Relaxed surfaces of TaMo2Ti2 (I4/mmm)

Miller indices refer to the conventional cell with roughly a = 3.2 Å, c = 16.0 Å. A slab's termination, or an adsorbate's site, needn't be the most stable one. Unless it was free, the lattice is the bulk crystal's, which may come from another functional.

A (001) slab (4 Mo, 2 Ta and 4 Ti atoms, net moment 0.8 μB), relaxed in r2SCAN:
10
Lattice="3.2137 0 0 0 3.2137 0 0 0 29.0423" pbc="T T F"
Ti 0 0 7.507
Mo 1.607 1.607 8.874
Ta 0 0 10.518
Mo 1.607 1.607 12.138
Ti 0 0 13.577
Ti 1.607 1.607 15.465
Mo 0 0 16.904
Ta 1.607 1.607 18.524
Mo 0 0 20.168
Ti 1.607 1.607 21.535

A (001) slab with N added as an adsorbate (16 Mo, 1 N, 8 Ta and 16 Ti atoms, net moment 3.3 μB), relaxed in r2SCAN with the first 20 atoms held:
41
Lattice="6.4274 0 0 0 6.4274 0 0 0 29.0423" pbc="T T F"
Ti 0 0 6.257
Ti 3.214 0 6.257
Ti 0 3.214 6.257
Ti 3.214 3.214 6.257
Mo 1.607 1.607 7.624
Mo 4.821 1.607 7.624
Mo 1.607 4.821 7.624
Mo 4.821 4.821 7.624
Ta 0 0 9.268
Ta 3.214 0 9.268
Ta 0 3.214 9.268
Ta 3.214 3.214 9.268
Mo 1.607 1.607 10.888
Mo 4.821 1.607 10.888
Mo 1.607 4.821 10.888
Mo 4.821 4.821 10.888
Ti 0 0 12.327
Ti 3.214 0 12.327
Ti 0 3.214 12.327
Ti 3.214 3.214 12.327
Ti 1.609 1.609 14.207
Ti 4.818 1.609 14.207
Ti 1.609 4.818 14.207
Ti 4.818 4.818 14.207
Mo 0 0 15.572
Mo 3.214 0 15.668
Mo 0 3.214 15.668
Mo 3.214 3.214 15.663
Ta 1.627 1.627 17.273
Ta 4.801 1.627 17.273
Ta 1.627 4.801 17.273
Ta 4.801 4.801 17.273
Mo 0.001 0.001 18.705
Mo 3.214 0.001 18.944
Mo 0.001 3.214 18.944
Mo 3.214 3.214 18.971
Ti 1.481 1.481 20.37
Ti 4.948 1.481 20.37
Ti 1.481 4.948 20.37
Ti 4.948 4.948 20.37
N 0.001 0.001 20.855

A (001) slab with O added as an adsorbate (16 Mo, 1 O, 8 Ta and 16 Ti atoms, net moment 3.4 μB), relaxed in r2SCAN with the first 20 atoms held:
41
Lattice="6.4274 0 0 0 6.4274 0 0 0 29.0423" pbc="T T F"
Ti 0 0 6.257
Ti 3.214 0 6.257
Ti 0 3.214 6.257
Ti 3.214 3.214 6.257
Mo 1.607 1.607 7.624
Mo 4.821 1.607 7.624
Mo 1.607 4.821 7.624
Mo 4.821 4.821 7.624
Ta 0 0 9.268
Ta 3.214 0 9.268
Ta 0 3.214 9.268
Ta 3.214 3.214 9.268
Mo 1.607 1.607 10.888
Mo 4.821 1.607 10.888
Mo 1.607 4.821 10.888
Mo 4.821 4.821 10.888
Ti 0 0 12.327
Ti 3.214 0 12.327
Ti 0 3.214 12.327
Ti 3.214 3.214 12.327
Ti 1.608 1.608 14.209
Ti 4.819 1.608 14.209
Ti 1.608 4.819 14.209
Ti 4.819 4.819 14.209
Mo 0 0 15.588
Mo 3.214 0 15.668
Mo 0 3.214 15.668
Mo 3.214 3.214 15.66
Ta 1.622 1.622 17.272
Ta 4.806 1.622 17.272
Ta 1.622 4.806 17.272
Ta 4.806 4.806 17.272
Mo 0 0 18.747
Mo 3.214 0 18.948
Mo 0 3.214 18.948
Mo 3.214 3.214 18.978
Ti 1.514 1.514 20.342
Ti 4.913 1.514 20.342
Ti 1.514 4.913 20.342
Ti 4.913 4.913 20.342
O 0 0 20.918
